Relaxed point defects in CaTiO3 (I4/mcm)

Each is one defect in a periodic cell, named by the atoms that it adds and removes. Nearby atoms may have rearranged, and its site needn't be the most stable one. Unless it was free, the lattice is the bulk crystal's, which may come from another functional.

O in place of one Ca atom (Ca15O49Ti16, charge +1, atomic moments summing to 0.9 μB), loosely relaxed in r2SCAN:
80
Lattice="-10.7238 0 0 0 -10.7238 0 -5.3619 -5.3619 7.7776" pbc="T T T"
Ti -7.917 -8.177 0.036
Ti -0.14 -5.23 0.035
O -10.004 -7.317 0.105
O -8.984 -9.792 0.168
O -6.326 -9.064 0.179
O -1.756 -6.298 0.168
O -3.797 -4.255 0.249
O -1.027 -3.639 0.179
O -6.94 -1.112 0.251
O -0.847 -8.885 0.408
O -6.537 -3.852 0.424
O -10.715 -8.031 1.046
Ca -2.608 -10.641 1.803
Ca -8.017 -5.328 1.792
O -10.671 -11.093 1.927
O -3.052 -7.985 1.926
O -7.923 -7.744 1.943
O -5.332 -5.773 1.943
O -10.43 -5.239 1.943
O -8.459 -2.647 1.944
Ca -5.254 -2.569 1.87
O -5.002 -10.751 1.951
O -2.711 -2.316 1.951
Ca -8.122 -10.868 2.083
Ca -2.831 -5.431 2.084
Ca -5.423 -8.129 2.155
Ca -10.815 -2.74 2.156
O -6.493 -12.299 3.624
O -4.263 -3.807 3.624
O -12.344 -9.659 3.691
O -6.884 -9.583 3.662
O -9.566 -9.201 3.749
O -11.886 -6.882 3.749
O -6.967 -4.283 3.674
O -12.269 -4.196 3.663
Ti -10.73 -10.684 3.81
Ti -8.095 -8.026 3.801
Ti -2.648 -8.045 3.809
Ti -10.715 -5.407 3.8
Ti -5.384 -5.393 3.838
Ti -8.08 -2.7 3.838
Ti -5.352 -10.731 3.862
Ti -2.697 -2.665 3.864
O -11.862 -12.276 4.12
O -9.164 -11.837 4.123
O -4.238 -9.175 4.12
O -6.49 -6.928 4.143
O -3.797 -6.478 4.122
O -9.613 -3.805 4.147
O -3.868 -11.905 4.228
O -9.19 -6.503 4.193
Ca -5.329 -13.368 5.551
Ca -10.645 -7.962 5.608
Ca -13.293 -10.601 5.684
Ca -7.933 -5.245 5.712
Ca -10.871 -13.525 5.805
Ca -5.485 -8.188 5.803
O -13.452 -13.714 5.884
O -7.667 -13.443 5.869
O -5.679 -10.769 5.884
Ca -8.131 -10.714 5.882
O -10.8 -10.334 5.868
O -8.004 -8.343 5.872
O -13.016 -8.11 5.869
Ca -13.404 -5.443 5.882
O -11.032 -5.324 5.872
O -5.407 -4.984 5.868
O -9.679 -12.286 7.381
O -14.97 -6.992 7.378
O -12.426 -11.801 7.541
O -14.486 -9.74 7.542
O -9.016 -15.011 7.601
O -9.676 -6.99 7.573
O -6.974 -6.33 7.603
Ti -8.184 -13.262 7.713
Ti -10.779 -10.681 7.742
Ti -13.368 -8.095 7.741
Ti -8.076 -8.001 7.74
Ti -15.946 -5.497 7.714
Ti -10.687 -5.388 7.738

O in place of one Ti atom (Ca16O49Ti15, charge -2), loosely relaxed in r2SCAN:
80
Lattice="-10.7238 0 0 0 -10.7238 0 -5.3619 -5.3619 7.7776" pbc="T T T"
Ti -5.365 -10.728 0.043
Ti -5.455 -5.324 0.028
Ti -10.686 -5.354 0.055
O -3.838 -9.604 0.283
O -6.509 -9.189 0.3
O -6.925 -6.44 0.325
O -9.097 -4.311 0.284
O -6.361 -3.711 0.264
O -1.125 -3.819 0.353
O -1.26 -9.327 0.577
O -1.606 -1.01 0.654
Ca -8.027 -10.592 1.611
Ca -5.238 -7.919 1.78
Ca -2.546 -5.294 1.791
Ca -10.6 -2.295 1.752
O -5.372 -11.123 1.918
O -8.473 -8.07 1.938
O -2.672 -7.668 1.936
O -10.708 -5.806 1.916
O -4.853 -5.403 1.862
O -3.045 -2.673 1.914
O -8.059 -2.188 1.982
Ca -8.175 -5.51 2.061
Ca -5.411 -2.73 2.134
O -10.16 -10.676 2.223
Ca -2.896 -10.666 2.165
Ca -10.768 -8.217 2.198
O -6.485 -6.96 3.439
O -6.863 -4.149 3.38
O -11.8 -12.3 3.646
O -12.217 -9.545 3.629
O -4.257 -9.144 3.576
O -9.61 -3.769 3.567
O -7.007 -9.692 3.656
O -12.336 -4.3 3.686
Ti -5.376 -5.344 3.818
Ti -8.04 -2.656 3.813
Ti -13.376 -13.379 3.882
Ti -10.665 -10.718 3.922
Ti -8.01 -8.052 3.862
Ti -2.682 -8.022 3.855
Ti -10.717 -5.34 3.922
Ti -5.39 -10.726 3.972
O -3.744 -11.766 4.063
O -9.103 -6.43 4.06
O -4.244 -3.76 4.145
O -6.432 -12.319 4.242
O -11.817 -6.928 4.163
O -3.804 -6.523 4.187
O -9.564 -9.115 4.326
O -9.184 -11.954 4.426
O -5.854 -5.464 5.507
Ca -10.671 -13.326 5.649
Ca -7.888 -10.606 5.735
Ca -5.24 -7.835 5.667
Ca -13.353 -5.242 5.732
O -12.988 -13.354 5.794
O -5.382 -10.259 5.816
O -13.38 -8.455 5.828
O -10.701 -4.963 5.795
O -7.917 -13.91 5.889
O -11.142 -10.689 5.915
O -7.556 -7.945 5.859
Ca -13.484 -10.816 5.984
Ca -10.901 -8.165 5.957
Ca -8.14 -5.491 5.961
Ca -5.463 -13.799 6.051
O -14.929 -12.22 7.34
O -14.469 -14.881 7.406
O -9.535 -6.877 7.388
O -12.275 -6.462 7.44
O -9.647 -12.356 7.509
O -6.904 -11.892 7.503
O -9.084 -9.611 7.457
O -14.944 -7.057 7.538
O -6.412 -15.954 7.682
Ti -13.473 -13.443 7.736
Ti -8.131 -13.366 7.7
Ti -13.465 -8.005 7.717
Ti -8.092 -8.106 7.752

O in place of one Ti atom (Ca16O49Ti15, charge -4), loosely relaxed in r2SCAN:
80
Lattice="-10.7238 0 0 0 -10.7238 0 -5.3619 -5.3619 7.7776" pbc="T T T"
Ti -5.398 -10.684 0.022
Ti -2.667 -8.046 0.031
Ti -0.01 -5.344 0.012
Ti -8.099 -2.677 0.01
O -1.231 -9.051 0.24
O -6.427 -3.804 0.222
O -3.812 -9.642 0.342
O -6.959 -6.505 0.338
O -9.092 -4.413 0.273
O -1.134 -3.875 0.445
O -1.673 -1.196 0.387
O -6.46 -9.2 0.492
Ca -10.65 -2.22 1.686
Ca -5.176 -7.875 1.822
Ca -2.602 -5.251 1.771
Ca -7.943 -10.661 1.892
O -4.926 -5.402 1.888
O -8.111 -2.243 1.938
O -5.366 -11.159 2.002
Ca -10.81 -8.276 1.985
O -8.509 -8.029 2.026
O -2.729 -7.587 1.962
O -10.722 -5.843 1.985
O -3.115 -2.744 1.99
Ca -2.761 -10.825 2.054
Ca -8.17 -5.531 2.061
Ca -5.463 -2.783 2.053
O -10.215 -10.662 2.167
O -6.509 -6.966 3.446
O -6.907 -4.13 3.35
O -12.24 -9.517 3.507
O -9.691 -3.753 3.545
O -11.868 -12.289 3.605
O -4.258 -9.15 3.601
O -6.972 -9.645 3.749
O -12.377 -4.319 3.733
Ti -2.721 -2.714 3.848
Ti -5.354 -10.751 3.912
Ti -10.7 -10.696 3.889
Ti -13.407 -8.042 3.91
Ti -8.058 -8.019 3.868
Ti -10.711 -5.377 3.871
Ti -5.414 -5.345 3.873
Ti -8.085 -2.717 3.88
O -3.733 -11.765 4.131
O -4.338 -3.73 4.115
O -6.499 -12.289 4.203
O -11.839 -6.917 4.238
O -3.868 -6.525 4.236
O -9.089 -6.366 4.183
O -9.208 -11.897 4.32
O -9.609 -9.123 4.324
O -6.074 -5.453 5.495
Ca -10.651 -13.298 5.615
Ca -5.318 -7.84 5.641
Ca -7.929 -10.581 5.724
Ca -13.262 -5.319 5.742
O -8.081 -13.862 5.787
O -13.352 -8.488 5.799
O -13.006 -13.42 5.869
O -11.193 -10.738 5.868
O -5.351 -10.306 5.876
O -7.616 -8.042 5.871
O -10.739 -4.93 5.882
Ca -5.612 -13.691 5.994
Ca -13.5 -10.815 6.039
Ca -10.887 -8.177 6.014
Ca -8.138 -5.453 6.212
O -15.09 -15.342 6.776
O -14.997 -12.373 7.463
O -9.731 -12.38 7.516
O -6.983 -11.79 7.481
O -9.138 -9.669 7.48
O -14.984 -7.218 7.487
O -9.598 -6.925 7.478
O -12.248 -6.528 7.498
Ti -13.396 -13.372 7.736
O -14.073 -15.147 7.763
Ti -10.692 -10.729 7.766
Ti -8.009 -7.997 7.766

O in place of one Ti atom (Ca16O49Ti15, charge -1, atomic moments summing to 0.9 μB), loosely relaxed in r2SCAN:
80
Lattice="-10.7238 0 0 0 -10.7238 0 -5.3619 -5.3619 7.7776" pbc="T T T"
Ti -5.372 -10.724 0.046
Ti -5.484 -5.323 0.04
O -0.595 -10.584 0.127
Ti -10.696 -5.36 0.051
O -3.779 -9.627 0.285
O -1.037 -9.29 0.345
O -6.477 -9.178 0.302
O -6.929 -6.438 0.327
O -9.104 -4.312 0.285
O -1.122 -3.792 0.345
O -6.359 -3.707 0.264
O -1.553 -0.791 0.444
Ca -8.018 -10.605 1.627
Ca -5.254 -7.911 1.819
Ca -2.56 -5.329 1.812
Ca -10.588 -2.365 1.792
O -5.369 -11.125 1.916
O -8.47 -8.067 1.935
O -2.659 -7.705 1.917
O -10.727 -5.794 1.914
O -4.881 -5.402 1.889
O -3.024 -2.587 1.873
O -8.062 -2.209 1.977
Ca -8.184 -5.514 2.068
O -10.167 -10.68 2.212
Ca -2.927 -10.745 2.176
Ca -10.776 -8.172 2.223
Ca -5.414 -2.74 2.151
O -6.878 -4.161 3.406
O -6.501 -6.946 3.492
O -11.829 -12.284 3.612
O -7.017 -9.69 3.648
O -12.237 -9.556 3.59
O -4.264 -9.164 3.575
O -9.624 -3.777 3.559
O -12.347 -4.291 3.67
Ti -8.046 -2.662 3.823
Ti -13.382 -13.385 3.912
Ti -10.686 -10.716 3.921
Ti -8.027 -8.064 3.894
Ti -2.691 -8.041 3.867
Ti -5.405 -5.354 3.858
Ti -10.727 -5.331 3.919
Ti -5.401 -10.716 3.968
O -3.783 -11.793 4.085
O -9.136 -6.444 4.057
O -4.247 -3.778 4.121
O -6.464 -12.312 4.235
O -11.85 -6.923 4.156
O -3.848 -6.546 4.198
O -9.592 -9.115 4.314
O -9.215 -11.958 4.4
O -5.898 -5.392 5.59
Ca -10.68 -13.325 5.652
Ca -7.894 -10.646 5.718
Ca -5.262 -7.859 5.697
Ca -13.349 -5.267 5.724
O -12.992 -13.346 5.783
O -5.398 -10.27 5.819
O -13.38 -8.455 5.824
O -7.58 -7.976 5.844
O -10.706 -4.963 5.795
O -7.969 -13.884 5.868
O -11.146 -10.69 5.913
Ca -8.183 -5.482 5.948
Ca -5.455 -13.707 5.991
Ca -13.493 -10.819 5.988
Ca -10.91 -8.142 5.955
O -14.421 -14.897 7.398
O -14.923 -12.216 7.354
O -9.502 -6.871 7.39
O -12.261 -6.467 7.445
O -9.653 -12.355 7.516
O -6.904 -11.904 7.501
O -9.081 -9.651 7.465
O -14.951 -7.067 7.553
Ti -8.169 -13.361 7.698
Ti -8.121 -8.168 7.744
Ti -13.469 -8.012 7.738
Ti -13.475 -13.446 7.764

O in place of one Ti atom (Ca16O49Ti15, charge +1, atomic moments summing to 0.8 μB), loosely relaxed in r2SCAN:
80
Lattice="-10.7238 0 0 0 -10.7238 0 -5.3619 -5.3619 7.7776" pbc="T T T"
Ti -5.301 -5.356 0.096
Ti -7.974 -2.691 0.095
O -6.536 -9.136 0.204
O -1.661 -6.411 0.213
O -1.097 -3.782 0.176
O -3.819 -4.298 0.276
O -6.961 -1.117 0.34
O -10.254 -10.882 0.41
O -6.542 -3.849 0.384
O -9.251 -9.929 0.45
O -1.34 -9.084 0.621
O -10.552 -11.275 1.715
Ca -2.557 -10.684 1.697
Ca -7.983 -5.299 1.822
Ca -5.24 -2.541 1.846
O -3.044 -8.039 1.896
Ca -10.585 -7.895 1.886
O -8.079 -7.684 1.905
O -5.392 -5.841 1.864
O -2.657 -2.302 1.932
O -4.968 -10.677 1.956
O -10.372 -5.379 1.961
O -8.474 -2.648 1.959
Ca -5.456 -8.162 2.127
Ca -2.752 -5.427 2.052
Ca -10.815 -2.879 2.092
Ca -8.007 -10.868 2.212
O -4.198 -3.793 3.495
O -6.478 -12.259 3.602
O -12.307 -9.657 3.633
O -6.832 -9.524 3.61
O -9.594 -9.192 3.562
O -11.815 -6.947 3.638
O -12.213 -4.184 3.584
O -6.951 -4.236 3.587
Ti -2.675 -2.678 3.839
Ti -5.307 -10.711 3.867
Ti -13.379 -8.04 3.912
Ti -8.039 -8.039 3.916
Ti -10.709 -5.378 3.894
Ti -5.343 -5.329 3.924
Ti -8.033 -2.697 3.902
O -3.734 -6.452 4.002
O -11.782 -12.276 4.062
O -9.117 -11.788 4.143
Ti -10.702 -10.669 4.085
O -6.499 -6.912 4.134
O -3.822 -11.884 4.219
O -4.226 -9.139 4.2
O -9.202 -6.52 4.236
O -9.588 -3.807 4.186
Ca -5.228 -13.317 5.629
O -5.328 -4.908 5.648
Ca -13.362 -10.511 5.708
Ca -10.642 -7.887 5.7
Ca -7.817 -5.217 5.728
O -13.44 -13.795 5.835
O -7.583 -13.46 5.839
O -5.695 -10.738 5.839
O -10.792 -10.25 5.833
O -8.108 -8.457 5.799
O -11.169 -5.387 5.842
Ca -10.894 -13.58 5.871
Ca -5.55 -8.092 5.933
O -13.054 -8.018 5.857
Ca -8.072 -10.771 6.01
Ca -13.574 -5.437 5.978
O -9.638 -12.25 7.312
O -9.215 -14.957 7.429
O -12.378 -11.774 7.428
O -14.932 -6.879 7.364
O -7.073 -6.517 7.406
O -14.529 -9.612 7.547
O -15.084 -12.431 7.605
O -9.734 -6.987 7.622
Ti -8.113 -13.334 7.699
Ti -13.346 -13.245 7.74
Ti -5.386 -10.723 7.735
Ti -10.728 -5.35 7.736
Ti -8.022 -7.961 7.754

Ca in place of one O atom (Ca17O47Ti16, charge +4), loosely relaxed in r2SCAN:
80
Lattice="-10.7238 0 0 0 -10.7238 0 -5.3619 -5.3619 7.7776" pbc="T T T"
Ti -2.714 -8.105 0.03
Ti -7.955 -7.939 0.009
Ti -0.024 -5.409 0.03
O -9.143 -9.478 0.145
O -6.411 -9.035 0.077
Ti -5.29 -5.388 0.061
Ti -7.944 -2.705 0.092
O -1.169 -3.838 0.243
O -1.498 -6.58 0.266
O -3.806 -4.246 0.324
O -6.481 -3.769 0.274
O -1.141 -9.457 0.596
O -9.893 -1.239 0.702
Ca -11.807 -11.49 1.83
Ca -10.574 -7.904 1.834
Ca -7.905 -5.321 1.845
O -5.416 -10.81 1.886
O -3.088 -8.011 1.926
O -7.982 -7.669 1.896
O -5.395 -5.774 1.915
O -10.295 -5.46 1.934
Ca -5.219 -2.566 1.899
O -2.743 -2.141 1.866
Ca -8.086 -10.817 1.965
Ca -2.736 -5.49 2.009
Ca -10.452 -3.157 2.042
O -8.139 -2.7 2.027
Ca -3.32 -10.302 2.111
Ca -5.543 -8.112 2.128
O -9.599 -9.324 3.381
O -12.192 -4.234 3.502
O -12.279 -9.806 3.614
O -6.946 -9.615 3.631
O -4.158 -3.83 3.55
O -11.824 -6.998 3.667
O -6.389 -12.39 3.804
Ti -5.354 -5.378 3.8
O -6.903 -4.357 3.759
Ti -13.347 -2.661 3.828
O -11.603 -12.354 3.862
Ti -8.043 -8.073 3.944
Ti -13.417 -8.018 3.928
Ti -10.715 -5.427 3.891
Ti -7.98 -13.423 3.99
Ti -5.491 -10.744 3.981
O -4.274 -9.208 3.993
O -3.73 -6.473 4.014
O -3.81 -11.841 4.082
O -9.523 -3.882 4.11
O -9.072 -11.846 4.187
Ti -10.611 -10.65 4.188
O -6.462 -6.995 4.161
O -9.239 -6.634 4.189
Ca -5.162 -13.308 5.603
O -13.296 -13.643 5.698
Ca -13.366 -5.289 5.743
Ca -8.061 -5.308 5.734
O -5.126 -5.028 5.727
Ca -10.785 -13.524 5.832
Ca -13.505 -10.597 5.802
O -8.133 -8.472 5.809
O -13.205 -8.092 5.831
Ca -10.738 -7.875 5.763
O -11.037 -5.329 5.777
O -7.582 -13.577 5.918
O -5.688 -10.641 5.853
O -10.639 -10.221 5.899
Ca -5.474 -8.172 5.979
Ca -8.044 -10.811 6.1
O -6.869 -6.548 7.321
O -14.916 -12.205 7.447
O -9.517 -12.249 7.392
Ti -5.244 -15.897 7.505
O -12.274 -11.719 7.46
O -9.173 -15.021 7.628
O -14.628 -9.416 7.637
O -9.705 -6.944 7.566
Ti -8.062 -8.003 7.744
Ti -10.817 -5.364 7.736
O -12.494 -6.362 7.765

Ca in place of one O atom (Ca17O47Ti16, charge +5, atomic moments summing to 0.9 μB), loosely relaxed in r2SCAN:
80
Lattice="-10.7238 0 0 0 -10.7238 0 -5.3619 -5.3619 7.7776" pbc="T T T"
Ti -2.729 -8.083 0.017
Ti -7.974 -7.986 0.025
Ti -10.722 -5.459 0.021
Ti -2.722 -2.742 0.002
O -6.411 -9.04 0.088
Ti -5.339 -5.415 0.071
Ti -7.952 -2.733 0.078
O -1.165 -3.865 0.212
O -9.11 -9.599 0.257
O -1.519 -6.576 0.254
O -3.82 -4.218 0.363
O -6.502 -3.782 0.354
O -9.993 -1.399 0.415
O -1.159 -9.445 0.57
Ca -7.928 -5.338 1.843
Ca -11.725 -11.454 1.864
O -5.407 -10.78 1.889
O -3.083 -8.007 1.925
Ca -10.606 -7.923 1.873
O -7.987 -7.688 1.914
O -5.389 -5.794 1.919
O -10.316 -5.491 1.942
Ca -5.212 -2.548 1.903
O -2.653 -2.119 1.866
Ca -7.981 -10.821 2.026
Ca -2.741 -5.513 2.033
Ca -10.51 -3.214 2.019
O -8.269 -2.583 1.988
Ca -3.284 -10.326 2.056
Ca -5.537 -8.114 2.142
O -9.588 -9.307 3.433
O -12.192 -4.228 3.508
O -4.134 -3.835 3.503
O -12.262 -9.777 3.579
O -6.916 -9.576 3.678
O -11.845 -6.978 3.7
O -6.898 -4.295 3.68
O -6.438 -12.341 3.752
Ti -5.351 -5.354 3.782
Ti -13.329 -2.664 3.836
O -11.622 -12.318 3.909
Ti -13.413 -8.032 3.924
Ti -10.715 -5.423 3.89
Ti -8.007 -13.411 3.977
Ti -5.462 -10.735 3.959
O -4.248 -9.223 3.982
Ti -8.037 -8.053 3.958
O -3.82 -11.859 4.058
O -3.769 -6.487 4.055
O -9.525 -3.879 4.095
O -9.097 -11.818 4.205
Ti -10.609 -10.625 4.248
O -6.486 -6.935 4.186
O -9.248 -6.625 4.211
Ca -5.193 -13.249 5.555
O -13.322 -13.661 5.716
Ca -13.359 -5.306 5.739
Ca -8.04 -5.297 5.713
O -5.164 -4.879 5.701
Ca -10.79 -13.529 5.837
O -5.643 -10.687 5.848
Ca -13.48 -10.626 5.777
O -8.115 -8.443 5.843
O -13.215 -8.129 5.838
Ca -10.732 -7.845 5.793
O -11.034 -5.316 5.785
O -7.609 -13.553 5.889
O -10.685 -10.174 5.949
Ca -5.442 -8.193 5.942
Ca -8.017 -10.808 6.077
O -6.718 -6.558 7.339
Ti -5.265 -15.817 7.444
O -9.527 -12.218 7.39
O -14.955 -12.312 7.49
O -12.298 -11.742 7.484
O -9.178 -14.996 7.596
O -9.627 -6.897 7.58
O -14.598 -9.504 7.658
Ti -10.817 -5.355 7.728
O -12.458 -6.398 7.766

Ca in place of one Ti atom (Ca17O48Ti15, charge -2), loosely relaxed in r2SCAN:
80
Lattice="-10.7238 0 0 0 -10.7238 0 -5.3619 -5.3619 7.7776" pbc="T T T"
Ca 0 -10.722 0.001
Ti -2.642 -8.039 0.002
Ti -5.362 -5.363 0.001
Ti 0 -5.368 0.002
Ti -2.684 -2.666 0.022
Ti -5.364 -0.004 0.002
O -6.432 -3.763 0.224
O -3.76 -9.638 0.282
O -1.047 -8.854 0.278
O -6.924 -6.463 0.305
O -9.103 -4.345 0.302
O -6.449 -9.17 0.365
O -1.154 -3.833 0.37
O -1.791 -1.134 0.392
Ca -7.884 -10.602 1.748
Ca -2.604 -5.254 1.74
Ca -5.198 -7.882 1.811
Ca -10.597 -2.547 1.834
O -8.458 -8.072 1.947
O -10.729 -5.776 1.947
O -4.934 -5.358 1.923
O -8.075 -2.235 1.949
O -5.362 -11.137 1.953
O -2.728 -7.602 1.967
Ca -8.135 -5.522 2.038
O -3.14 -2.748 1.977
Ca -2.854 -10.828 2.105
O -10.146 -10.714 2.134
Ca -5.467 -2.786 2.083
Ca -10.795 -8.12 2.189
O -6.879 -4.161 3.425
O -12.228 -9.549 3.514
O -6.477 -6.958 3.516
O -11.838 -12.293 3.557
O -4.259 -9.156 3.589
O -9.624 -3.778 3.593
O -6.973 -9.66 3.698
O -12.323 -4.29 3.655
Ti -10.694 -10.735 3.879
Ti -5.371 -10.736 3.907
Ti -8.045 -8.045 3.884
Ti -2.678 -8.042 3.885
Ti -10.715 -5.354 3.87
Ti -5.39 -5.35 3.894
Ti -8.041 -2.68 3.885
Ti -2.68 -2.682 3.885
O -3.76 -11.794 4.123
O -9.107 -6.421 4.084
O -6.455 -12.307 4.189
O -11.821 -6.928 4.192
O -4.243 -3.791 4.222
O -9.606 -9.126 4.264
O -3.857 -6.541 4.263
O -9.206 -11.927 4.353
Ca -5.294 -7.964 5.588
O -5.934 -5.374 5.641
Ca -10.624 -13.3 5.693
Ca -7.95 -10.565 5.736
Ca -13.228 -5.258 5.671
O -8.013 -13.849 5.825
O -12.947 -13.339 5.803
O -5.35 -10.309 5.831
O -13.362 -8.484 5.809
O -7.629 -8.012 5.831
O -10.716 -4.951 5.825
Ca -5.49 -13.542 5.948
O -11.143 -10.727 5.853
Ca -13.471 -10.835 6.036
Ca -10.891 -8.205 5.964
Ca -8.192 -5.481 6.033
O -14.296 -14.955 7.384
O -14.929 -12.251 7.403
O -9.636 -6.912 7.409
O -6.984 -11.738 7.469
O -9.16 -9.623 7.472
O -15.034 -7.234 7.498
O -12.327 -6.446 7.492
O -9.647 -12.325 7.551
Ti -13.397 -13.425 7.752
Ti -13.436 -8.051 7.773

Ti in place of one O atom (Ca16O47Ti17, charge +2), loosely relaxed in r2SCAN:
80
Lattice="-10.7238 0 0 0 -10.7238 0 -5.3619 -5.3619 7.7776" pbc="T T T"
O -1.115 -9.158 0.128
O -6.445 -3.763 0.185
O -3.796 -9.671 0.267
O -6.507 -9.236 0.324
O -1.197 -3.829 0.331
O -1.63 -1.116 0.271
O -7.219 -6.452 0.426
O -9.133 -4.542 0.424
Ti -9.037 -6.358 1.324
Ca -7.958 -10.677 1.79
O -8.62 -8.244 1.843
O -10.923 -5.936 1.841
Ca -2.636 -5.276 1.791
O -5.401 -11.078 1.938
O -10.368 -10.724 1.937
Ca -5.277 -7.963 1.868
O -2.683 -7.688 1.938
O -3.039 -2.72 1.938
Ca -10.646 -2.593 1.867
Ca -2.812 -10.852 2.037
O -5.084 -5.26 1.993
Ca -5.307 -2.624 1.963
O -7.943 -2.405 1.994
Ca -11.023 -8.338 2.133
Ca -7.404 -4.725 2.056
O -11.825 -12.293 3.616
O -12.301 -9.62 3.613
O -6.94 -9.571 3.641
O -4.253 -9.141 3.619
O -6.451 -6.902 3.595
O -12.252 -4.257 3.641
O -9.583 -3.769 3.594
O -9.005 -6.324 3.696
Ti -5.366 -10.709 3.818
Ti -8.062 -7.996 3.754
Ti -10.678 -5.379 3.755
Ti -2.669 -2.685 3.819
Ti -10.727 -10.729 3.858
Ti -2.687 -8.045 3.857
Ti -5.268 -5.37 3.949
Ti -8.052 -13.311 3.95
O -3.795 -11.836 4.016
O -6.715 -4.033 3.954
O -9.216 -11.843 4.226
O -9.648 -9.132 4.161
O -11.814 -6.964 4.16
O -3.8 -6.534 4.227
O -6.551 -12.157 4.256
O -4.117 -3.868 4.261
Ca -10.636 -13.367 5.609
Ca -7.952 -10.506 5.609
Ca -5.325 -7.953 5.609
Ca -13.187 -5.266 5.61
Ca -5.553 -13.591 5.848
O -13.026 -13.313 5.823
O -5.274 -10.345 5.823
O -7.758 -7.975 5.791
Ca -8.115 -5.432 5.807
O -10.655 -5.079 5.791
O -8.206 -13.781 5.86
Ca -13.483 -10.798 5.876
O -11.132 -10.77 5.858
O -13.447 -8.447 5.858
Ca -10.863 -8.182 5.923
O -5.74 -5.524 5.859
O -14.56 -15.026 7.342
O -6.982 -11.879 7.342
O -9.159 -9.693 7.498
O -9.667 -6.986 7.542
O -12.374 -6.479 7.499
Ti -13.359 -13.589 7.629
Ti -5.549 -10.674 7.628
Ti -8.09 -13.428 7.733
O -9.783 -12.397 7.663
Ti -10.684 -10.729 7.693
Ti -13.415 -8.001 7.694
Ti -8.044 -8 7.709
O -15.08 -7.102 7.662
Ti -10.683 -5.361 7.71
Ti -5.389 -5.406 7.732

Ti in place of one O atom (Ca16O47Ti17, charge +4), loosely relaxed in r2SCAN:
80
Lattice="-10.7238 0 0 0 -10.7238 0 -5.3619 -5.3619 7.7776" pbc="T T T"
Ti -2.679 -7.964 0.037
Ti -5.275 -5.409 0.025
Ti -7.739 -2.777 0.021
O -3.874 -9.55 0.06
O -6.208 -3.674 0.091
O -9.074 -4.116 0.183
O -1.91 -0.789 0.168
O -6.555 -9.162 0.293
O -1.038 -9.019 0.315
O -6.915 -6.42 0.256
O -0.979 -3.517 0.444
O -10.247 -0.968 1.237
Ti -1.305 -1.953 1.454
Ca -8.032 -10.74 1.812
Ca -5.295 -7.93 1.827
Ca -2.59 -5.253 1.845
O -5.344 -11.064 1.905
O -8.39 -7.998 1.93
O -2.792 -7.737 1.917
O -4.963 -5.381 1.925
O -3.095 -2.677 1.88
Ca -3.037 -10.392 2.018
O -10.544 -5.503 1.984
O -7.822 -2.474 1.952
Ca -10.747 -7.922 2.097
Ca -8.045 -5.595 2.103
Ca -9.932 -3.149 2.093
Ca -5.403 -2.744 2.169
O -11.735 -12.39 3.385
O -12.156 -9.6 3.437
O -6.945 -9.697 3.649
O -4.257 -9.133 3.642
O -6.471 -6.963 3.603
O -6.82 -4.273 3.66
O -12.266 -4.235 3.675
Ti -5.366 -10.704 3.849
Ti -8.024 -8.085 3.833
Ti -2.7 -13.347 3.883
Ti -13.398 -8.018 3.928
Ti -10.746 -5.372 3.949
Ti -5.313 -5.372 3.853
O -3.69 -11.742 4.033
Ti -10.765 -10.774 3.995
O -9.577 -9.324 3.967
O -11.829 -6.951 3.989
O -9.403 -3.956 4.037
Ti -7.889 -13.406 4.053
O -6.35 -12.318 4.143
O -9.162 -11.975 4.068
O -9.21 -6.614 4.144
O -3.789 -6.529 4.188
O -4.221 -3.815 4.173
Ca -5.334 -8.013 5.558
Ca -10.686 -13.431 5.733
Ca -7.901 -10.682 5.684
Ca -10.768 -8.162 5.697
Ca -13.342 -5.147 5.703
O -13.07 -13.336 5.829
O -11.131 -10.794 5.754
O -5.391 -10.348 5.848
O -13.316 -8.38 5.813
O -7.665 -8.148 5.767
Ca -8.176 -5.347 5.841
O -10.93 -5.067 5.837
O -7.759 -13.648 5.905
Ca -5.323 -13.382 5.94
O -5.631 -5.581 5.88
Ca -13.512 -10.785 6.005
O -9.745 -6.914 7.331
O -9.09 -9.73 7.444
O -14.584 -14.92 7.534
O -9.641 -12.328 7.49
O -14.927 -12.14 7.529
Ti -8.271 -8.044 7.58
O -12.55 -6.362 7.571
Ti -5.455 -15.904 7.661
O -6.939 -11.673 7.688
Ti -10.801 -5.368 7.737
Ti -13.358 -13.368 7.775
Ti -16.063 -10.664 7.756
